Relaxed structures from a DFT study of these cases:
- the reaction Y* + 3 F* → Y vacancy + YF3(g) at a top Y atom (originally bonded to 8 F) on YF3(010)
- the reaction Y* + 3 F* + 3 C2H6(g) → Y vacancy + Y(C2H5)3(g) + 3 HF(g) at a top Y atom (originally bonded to 8 F) on YF3(010)
- the etch reaction YF3(s) + 3 C2H6(g) → Y(C2H5)3(g) + 3 HF(g) of bulk YF3 (Pnma)
- a top Y atom (originally bonded to 8 F) carrying 2 C2H5 (the surface has 2 F fewer) on YF3(010)

They can include metastable forms and reference structures, such as a clean host or a free molecule. Learned potentials proposed many of the starting structures, and made any amorphous part.

A slab (C6F105H15Y36), relaxed in r2SCAN+rVV10 with the first 36 atoms held:
162
Lattice="13.0249 0 0 4.3416 12.7437 0 0 0 30" pbc="T T F"
F 1.567 1.014 6
F 5.909 1.014 6
F 10.25 1.014 6
F 4.946 4.2 6
F 9.287 4.2 6
F 13.629 4.2 6
F 5.909 7.386 6
F 10.25 7.386 6
F 14.592 7.386 6
F 4.946 10.572 6
F 9.287 10.572 6
F 13.629 10.572 6
F 3.89 0.137 7.216
F 8.231 0.137 7.216
F 12.573 0.137 7.216
F 2.623 3.323 7.216
F 6.965 3.323 7.216
F 11.306 3.323 7.216
F 3.889 6.509 7.216
F 8.231 6.509 7.216
F 12.573 6.509 7.216
F 6.965 9.695 7.216
F 11.306 9.695 7.216
F 15.648 9.695 7.216
Y 4.694 2.387 7.258
Y 9.035 2.386 7.258
Y 13.377 2.387 7.258
Y 6.161 5.572 7.258
Y 10.502 5.572 7.258
Y 14.844 5.572 7.258
Y 4.694 8.758 7.258
Y 9.035 8.758 7.258
Y 13.377 8.758 7.258
Y 6.161 11.944 7.258
Y 10.502 11.944 7.258
Y 14.844 11.944 7.258
F 1.617 1.059 8.572
F 5.961 1.059 8.571
F 10.303 1.058 8.572
F 4.894 4.244 8.571
F 9.236 4.244 8.574
F 13.577 4.242 8.575
F 5.96 7.428 8.571
F 10.302 7.427 8.574
F 14.641 7.427 8.574
F 4.895 10.613 8.571
F 9.236 10.615 8.571
F 13.576 10.613 8.572
F 3.818 2.144 9.391
F 8.161 2.146 9.388
F 12.501 2.143 9.395
F 2.693 5.331 9.389
F 7.036 5.327 9.392
F 11.378 5.326 9.392
F 3.82 8.508 9.39
F 8.162 8.513 9.385
F 12.501 8.51 9.39
F 7.035 11.702 9.386
F 11.374 11.698 9.39
F 15.72 11.698 9.389
Y 2.457 0.836 10.686
Y 6.81 0.837 10.68
Y 11.147 0.83 10.689
F 10.475 3.049 10.695
F 1.79 3.05 10.69
F 6.136 3.052 10.688
Y 4.048 4.021 10.679
Y 8.394 4.018 10.692
Y 12.729 4.013 10.695
F 4.716 6.232 10.693
F 9.061 6.231 10.694
F 13.396 6.224 10.695
Y 2.455 7.203 10.691
Y 6.805 7.206 10.68
Y 11.147 7.199 10.688
F 6.138 9.415 10.681
F 10.48 9.417 10.692
F 14.821 9.415 10.682
Y 4.052 10.384 10.681
Y 8.394 10.393 10.679
Y 12.735 10.386 10.686
F 4.718 12.603 10.685
F 9.06 12.61 10.687
F 13.407 12.599 10.678
F 3.819 2.148 11.979
F 8.173 2.141 11.969
F 12.501 2.142 11.988
F 2.675 5.316 11.974
F 7.029 5.333 11.978
F 11.356 5.316 11.978
F 3.82 8.505 11.979
F 8.174 8.509 11.965
F 12.511 8.502 11.972
F 7.023 11.696 11.964
F 11.385 11.712 11.975
F 15.726 11.686 11.974
F 10.309 1.038 12.796
F 1.629 1.066 12.798
F 5.974 1.075 12.794
F 13.558 4.236 12.835
F 4.87 4.253 12.8
F 9.199 4.253 12.84
F 5.974 7.434 12.802
F 10.312 7.419 12.821
F 14.643 7.423 12.808
F 4.896 10.596 12.796
F 9.223 10.639 12.785
F 13.584 10.602 12.797
F 3.913 0.129 14.123
Y 4.688 2.387 14.101
Y 9.037 2.378 14.132
Y 13.375 2.386 14.146
F 6.948 3.343 14.108
F 11.286 3.354 14.143
Y 14.838 5.547 14.108
Y 6.155 5.568 14.098
Y 10.474 5.565 14.115
F 12.544 6.515 14.124
Y 4.698 8.75 14.114
Y 13.363 8.748 14.122
Y 9.058 8.767 14.094
F 11.298 9.717 14.063
Y 6.173 11.934 14.093
Y 14.869 11.925 14.1
Y 10.506 11.958 14.093
F 8.239 0.128 14.191
F 12.613 0.104 14.157
F 2.609 3.332 14.183
F 3.894 6.494 14.151
F 8.26 6.518 14.172
F 6.98 9.691 14.158
F 15.655 9.675 14.166
F 10.348 0.984 15.343
F 1.646 0.986 15.351
F 5.899 1.031 15.372
F 4.957 4.191 15.38
F 5.912 7.368 15.377
F 14.591 7.354 15.371
F 4.96 10.557 15.371
F 9.333 10.583 15.374
F 13.635 10.568 15.369
C 13.509 4.246 15.933
C 9.166 4.124 15.962
H 12.756 5.044 16.009
C 10.256 7.471 15.964
H 8.489 4.979 16.096
H 7.808 2.358 16.235
H 12.237 2.45 16.323
H 11.561 9.198 16.347
H 10.168 6.476 16.434
H 12.403 7.624 16.36
H 9.348 7.931 16.415
H 10.09 4.41 16.496
H 14.386 4.66 16.47
C 11.472 8.143 16.621
C 8.58 2.947 16.771
C 13.024 3.069 16.801
H 9.351 2.242 17.083
H 13.837 2.395 17.07
H 8.047 3.271 17.668
H 12.545 3.389 17.731
H 11.448 8.125 17.715

A slab (C6F105H15Y36), relaxed in r2SCAN+rVV10 with the first 36 atoms held:
162
Lattice="13.0249 0 0 4.3416 12.7437 0 0 0 30" pbc="T T F"
F 1.567 1.014 6
F 5.909 1.014 6
F 10.25 1.014 6
F 4.946 4.2 6
F 9.287 4.2 6
F 13.629 4.2 6
F 5.909 7.386 6
F 10.25 7.386 6
F 14.592 7.386 6
F 4.946 10.572 6
F 9.287 10.572 6
F 13.629 10.572 6
F 3.89 0.137 7.216
F 8.231 0.137 7.216
F 12.573 0.137 7.216
F 2.623 3.323 7.216
F 6.965 3.323 7.216
F 11.306 3.323 7.216
F 3.889 6.509 7.216
F 8.231 6.509 7.216
F 12.573 6.509 7.216
F 6.965 9.695 7.216
F 11.306 9.695 7.216
F 15.648 9.695 7.216
Y 4.694 2.387 7.258
Y 9.035 2.386 7.258
Y 13.377 2.387 7.258
Y 6.161 5.572 7.258
Y 10.502 5.572 7.258
Y 14.844 5.572 7.258
Y 4.694 8.758 7.258
Y 9.035 8.758 7.258
Y 13.377 8.758 7.258
Y 6.161 11.944 7.258
Y 10.502 11.944 7.258
Y 14.844 11.944 7.258
F 1.616 1.058 8.572
F 5.961 1.059 8.57
F 10.304 1.059 8.572
F 4.895 4.245 8.57
F 9.237 4.244 8.575
F 13.576 4.243 8.575
F 5.961 7.427 8.571
F 10.301 7.425 8.576
F 14.641 7.428 8.574
F 4.894 10.613 8.571
F 9.235 10.615 8.57
F 13.578 10.612 8.572
F 3.814 2.146 9.385
F 8.163 2.145 9.387
F 12.503 2.145 9.398
F 2.694 5.331 9.387
F 7.039 5.327 9.394
F 11.376 5.327 9.397
F 3.82 8.509 9.39
F 8.161 8.512 9.384
F 12.501 8.509 9.392
F 7.032 11.701 9.386
F 11.376 11.696 9.388
F 15.721 11.699 9.388
Y 2.46 0.835 10.683
Y 6.81 0.833 10.677
Y 11.146 0.832 10.689
F 1.787 3.05 10.697
F 6.138 3.051 10.688
F 10.477 3.05 10.692
Y 4.049 4.022 10.678
Y 8.397 4.014 10.695
Y 12.729 4.02 10.696
F 4.719 6.233 10.689
F 9.064 6.229 10.699
F 13.396 6.226 10.695
Y 2.455 7.204 10.689
Y 6.806 7.204 10.68
Y 11.145 7.199 10.695
F 6.139 9.414 10.683
F 10.479 9.415 10.694
F 14.822 9.416 10.682
Y 4.052 10.385 10.682
Y 8.392 10.393 10.678
Y 12.736 10.384 10.687
F 4.716 12.607 10.69
F 9.059 12.607 10.678
F 13.408 12.598 10.677
F 3.83 2.144 11.965
F 8.175 2.135 11.967
F 12.495 2.154 11.993
F 2.672 5.318 11.965
F 7.038 5.328 11.981
F 11.362 5.319 11.993
F 3.82 8.504 11.98
F 8.181 8.506 11.961
F 12.509 8.5 11.977
F 7.021 11.699 11.965
F 11.387 11.706 11.972
F 15.719 11.687 11.97
F 10.313 1.048 12.797
F 1.631 1.068 12.798
F 5.968 1.057 12.785
F 9.222 4.239 12.845
F 13.552 4.243 12.849
F 4.867 4.266 12.793
F 5.978 7.431 12.799
F 10.329 7.42 12.839
F 14.632 7.424 12.807
F 4.893 10.598 12.795
F 9.22 10.644 12.782
F 13.583 10.599 12.799
F 3.894 0.142 14.134
F 12.606 0.108 14.132
Y 4.698 2.388 14.088
Y 9.025 2.372 14.134
Y 13.386 2.385 14.126
F 2.622 3.313 14.132
F 6.924 3.31 14.068
Y 6.168 5.564 14.099
Y 10.467 5.571 14.145
Y 14.853 5.552 14.107
F 8.268 6.53 14.15
Y 4.701 8.748 14.113
Y 13.362 8.747 14.128
Y 9.052 8.771 14.09
F 11.298 9.718 14.07
Y 6.164 11.936 14.099
Y 14.866 11.926 14.099
Y 10.505 11.955 14.092
F 8.239 0.125 14.184
F 11.3 3.363 14.231
F 3.903 6.502 14.151
F 12.551 6.473 14.186
F 6.972 9.695 14.153
F 15.655 9.677 14.164
F 10.342 0.984 15.344
F 1.583 0.983 15.375
F 5.902 1.023 15.365
F 4.965 4.191 15.373
F 5.927 7.368 15.371
F 14.593 7.365 15.375
F 4.954 10.558 15.371
F 9.322 10.59 15.369
F 13.633 10.566 15.369
C 8.976 4.157 15.933
C 13.815 4.118 16.008
H 8.167 4.903 15.964
C 10.217 7.506 15.976
H 7.803 2.262 16.212
H 12.364 7.751 16.349
H 1.108 3.13 16.394
H 1.655 4.713 16.378
H 9.295 7.954 16.411
H 11.443 9.274 16.406
H 12.242 5.546 16.516
H 10.136 6.513 16.453
H 9.764 4.609 16.552
C 11.409 8.21 16.642
C 8.501 2.936 16.748
H 11.763 3.852 16.681
C 12.59 4.553 16.817
H 9.338 2.322 17.084
H 7.92 3.215 17.63
H 11.406 8.141 17.735
H 12.768 4.615 17.897

A slab (C6F105H15Y36), relaxed in r2SCAN+rVV10 with the first 36 atoms held:
162
Lattice="13.0249 0 0 4.3416 12.7437 0 0 0 30" pbc="T T F"
F 1.567 1.014 6
F 5.909 1.014 6
F 10.25 1.014 6
F 4.946 4.2 6
F 9.287 4.2 6
F 13.629 4.2 6
F 5.909 7.386 6
F 10.25 7.386 6
F 14.592 7.386 6
F 4.946 10.572 6
F 9.287 10.572 6
F 13.629 10.572 6
F 3.89 0.137 7.216
F 8.231 0.137 7.216
F 12.573 0.137 7.216
F 2.623 3.323 7.216
F 6.965 3.323 7.216
F 11.306 3.323 7.216
F 3.889 6.509 7.216
F 8.231 6.509 7.216
F 12.573 6.509 7.216
F 6.965 9.695 7.216
F 11.306 9.695 7.216
F 15.648 9.695 7.216
Y 4.694 2.387 7.258
Y 9.035 2.386 7.258
Y 13.377 2.387 7.258
Y 6.161 5.572 7.258
Y 10.502 5.572 7.258
Y 14.844 5.572 7.258
Y 4.694 8.758 7.258
Y 9.035 8.758 7.258
Y 13.377 8.758 7.258
Y 6.161 11.944 7.258
Y 10.502 11.944 7.258
Y 14.844 11.944 7.258
F 1.616 1.056 8.571
F 5.961 1.059 8.569
F 10.306 1.06 8.572
F 4.895 4.244 8.57
F 9.236 4.245 8.574
F 13.577 4.243 8.575
F 5.96 7.426 8.573
F 10.3 7.426 8.575
F 14.644 7.429 8.572
F 4.892 10.615 8.572
F 9.237 10.612 8.572
F 13.58 10.612 8.571
F 3.811 2.143 9.381
F 8.163 2.144 9.386
F 12.505 2.148 9.4
F 2.694 5.328 9.385
F 7.038 5.327 9.396
F 11.377 5.33 9.395
F 3.821 8.512 9.389
F 8.161 8.509 9.391
F 12.503 8.511 9.391
F 7.032 11.695 9.387
F 11.382 11.698 9.383
F 15.716 11.702 9.392
Y 2.46 0.827 10.679
Y 6.808 0.831 10.675
Y 11.148 0.839 10.689
F 1.787 3.047 10.701
F 6.137 3.047 10.681
F 10.477 3.053 10.69
Y 4.048 4.016 10.677
Y 8.395 4.015 10.692
Y 12.733 4.028 10.696
F 4.718 6.229 10.689
F 9.064 6.228 10.702
F 13.399 6.232 10.69
Y 2.464 7.201 10.684
Y 6.805 7.201 10.689
Y 11.142 7.204 10.694
F 6.136 9.413 10.688
F 10.479 9.414 10.687
F 14.826 9.418 10.686
Y 4.05 10.389 10.683
Y 8.393 10.384 10.688
Y 12.738 10.389 10.681
F 4.715 12.609 10.683
F 9.061 12.598 10.675
F 13.409 12.605 10.684
F 3.831 2.126 11.952
F 8.171 2.135 11.965
F 12.496 2.167 11.998
F 2.676 5.315 11.964
F 7.042 5.32 11.988
F 11.362 5.33 11.987
F 3.83 8.505 11.977
F 8.172 8.5 11.977
F 12.511 8.51 11.973
F 7.029 11.694 11.97
F 11.381 11.697 11.963
F 15.725 11.707 11.98
F 1.617 1.05 12.792
F 5.967 1.049 12.779
F 10.323 1.073 12.811
F 4.876 4.246 12.783
F 9.237 4.222 12.843
F 5.979 7.419 12.81
F 10.321 7.436 12.84
F 14.643 7.425 12.793
F 4.889 10.611 12.796
F 9.229 10.616 12.794
F 13.591 10.619 12.789
F 13.54 4.268 12.854
F 3.896 0.132 14.134
Y 4.682 2.366 14.075
Y 9.019 2.379 14.122
Y 13.403 2.4 14.121
F 2.602 3.284 14.073
F 6.93 3.302 14.089
Y 6.153 5.551 14.116
Y 10.47 5.583 14.137
Y 14.864 5.558 14.114
F 3.903 6.505 14.144
Y 4.702 8.752 14.109
Y 9.038 8.752 14.127
Y 13.392 8.76 14.095
F 11.336 9.737 14.104
F 15.657 9.689 14.142
Y 6.162 11.936 14.103
Y 10.511 11.943 14.092
Y 14.858 11.944 14.11
F 8.24 0.127 14.151
F 12.586 0.137 14.166
F 8.258 6.481 14.165
F 12.552 6.511 14.197
F 6.956 9.693 14.155
F 11.328 3.377 14.274
F 4.88 4.175 15.34
F 1.602 0.991 15.368
F 5.917 1.027 15.354
F 10.258 0.993 15.378
F 5.905 7.37 15.379
F 14.602 7.392 15.366
F 4.944 10.565 15.372
F 9.321 10.595 15.369
F 13.646 10.562 15.371
C 10.284 7.53 15.929
C 9.178 4.114 15.989
C 13.924 4.149 16.017
H 11.004 8.358 16.006
H 1.907 4.51 16.327
H 7.429 5.403 16.322
H 8.174 8.27 16.285
H 14.018 3.112 16.395
H 9.906 4.824 16.421
H 10.823 6.711 16.425
H 9.561 3.185 16.459
H 7.077 3.672 16.473
C 7.834 4.435 16.657
H 11.887 4.467 16.701
H 12.88 5.932 16.717
C 9.064 7.858 16.811
C 12.892 4.855 16.897
H 8.667 6.957 17.276
H 9.272 8.587 17.595
H 7.899 4.546 17.745
H 13.061 4.716 17.971

A slab (C6F105H15Y36), relaxed in r2SCAN+rVV10 with the first 36 atoms held:
162
Lattice="13.0249 0 0 4.3416 12.7437 0 0 0 30" pbc="T T F"
F 1.567 1.014 6
F 5.909 1.014 6
F 10.25 1.014 6
F 4.946 4.2 6
F 9.287 4.2 6
F 13.629 4.2 6
F 5.909 7.386 6
F 10.25 7.386 6
F 14.592 7.386 6
F 4.946 10.572 6
F 9.287 10.572 6
F 13.629 10.572 6
F 3.89 0.137 7.216
F 8.231 0.137 7.216
F 12.573 0.137 7.216
F 2.623 3.323 7.216
F 6.965 3.323 7.216
F 11.306 3.323 7.216
F 3.889 6.509 7.216
F 8.231 6.509 7.216
F 12.573 6.509 7.216
F 6.965 9.695 7.216
F 11.306 9.695 7.216
F 15.648 9.695 7.216
Y 4.694 2.387 7.258
Y 9.035 2.386 7.258
Y 13.377 2.387 7.258
Y 6.161 5.572 7.258
Y 10.502 5.572 7.258
Y 14.844 5.572 7.258
Y 4.694 8.758 7.258
Y 9.035 8.758 7.258
Y 13.377 8.758 7.258
Y 6.161 11.944 7.258
Y 10.502 11.944 7.258
Y 14.844 11.944 7.258
F 1.618 1.058 8.571
F 5.959 1.058 8.57
F 10.305 1.059 8.572
F 4.894 4.243 8.572
F 9.235 4.245 8.573
F 13.577 4.242 8.575
F 5.96 7.427 8.573
F 10.301 7.428 8.574
F 14.643 7.427 8.573
F 4.893 10.613 8.572
F 9.236 10.613 8.572
F 13.578 10.614 8.571
F 3.816 2.143 9.391
F 8.159 2.146 9.384
F 12.503 2.145 9.395
F 2.694 5.327 9.389
F 7.034 5.328 9.394
F 11.377 5.328 9.391
F 3.82 8.51 9.39
F 8.161 8.511 9.392
F 12.503 8.512 9.387
F 7.035 11.698 9.389
F 11.379 11.7 9.385
F 15.718 11.698 9.392
Y 2.456 0.831 10.685
Y 6.806 0.835 10.676
Y 11.151 0.834 10.688
F 1.789 3.049 10.693
F 6.135 3.049 10.686
F 10.474 3.049 10.693
Y 4.048 4.018 10.683
Y 8.391 4.019 10.686
Y 12.73 4.018 10.694
F 4.715 6.23 10.692
F 9.059 6.232 10.695
F 13.4 6.228 10.693
Y 2.463 7.2 10.686
Y 6.803 7.203 10.69
Y 11.145 7.204 10.687
F 6.136 9.413 10.686
F 10.481 9.417 10.686
F 14.826 9.417 10.686
Y 4.052 10.386 10.684
Y 8.395 10.386 10.687
Y 12.737 10.391 10.68
F 4.718 12.603 10.681
F 9.06 12.604 10.685
F 13.409 12.604 10.68
F 3.814 2.141 11.976
F 8.176 2.137 11.96
F 12.502 2.15 11.99
F 2.676 5.314 11.977
F 7.029 5.325 11.984
F 11.355 5.324 11.971
F 3.83 8.503 11.978
F 8.165 8.505 11.981
F 12.517 8.512 11.965
F 7.027 11.692 11.969
F 11.381 11.706 11.965
F 15.734 11.701 11.983
F 1.618 1.054 12.797
F 5.969 1.069 12.784
F 10.32 1.052 12.804
F 4.876 4.243 12.801
F 9.204 4.246 12.829
F 13.547 4.251 12.839
F 5.972 7.415 12.816
F 10.312 7.439 12.82
F 14.655 7.423 12.8
F 4.893 10.602 12.799
F 9.23 10.616 12.794
F 13.594 10.622 12.786
F 3.913 0.121 14.121
Y 4.676 2.371 14.095
Y 9.039 2.385 14.103
Y 13.379 2.394 14.148
F 6.953 3.312 14.11
Y 6.158 5.549 14.122
Y 10.473 5.579 14.108
Y 14.831 5.555 14.113
F 12.548 6.545 14.121
Y 4.701 8.746 14.113
Y 9.052 8.753 14.125
Y 13.389 8.762 14.09
F 11.336 9.744 14.088
Y 6.172 11.931 14.098
Y 14.861 11.938 14.112
Y 10.511 11.953 14.089
F 8.239 0.136 14.158
F 12.593 0.124 14.189
F 2.593 3.326 14.164
F 11.276 3.35 14.157
F 3.883 6.496 14.166
F 8.266 6.487 14.174
F 6.969 9.687 14.162
F 15.655 9.68 14.152
F 1.657 0.987 15.349
F 5.908 1.031 15.364
F 10.27 0.993 15.374
F 4.917 4.17 15.366
F 5.907 7.365 15.384
F 14.564 7.374 15.376
F 4.953 10.558 15.373
F 9.335 10.592 15.372
F 13.642 10.564 15.37
C 13.517 4.25 15.932
C 10.353 7.516 15.908
C 9.275 4.108 15.985
H 12.773 5.056 16.011
H 11.061 8.356 15.953
H 12.224 2.47 16.316
H 7.55 5.425 16.337
H 8.263 8.262 16.331
H 9.619 3.146 16.415
H 10.057 4.762 16.422
H 10.926 6.709 16.391
H 7.184 3.701 16.503
H 14.399 4.652 16.469
C 7.95 4.459 16.677
C 13.023 3.074 16.794
C 9.162 7.838 16.83
H 13.829 2.387 17.052
H 8.775 6.934 17.296
H 9.395 8.558 17.617
H 12.553 3.392 17.728
H 8.031 4.568 17.765
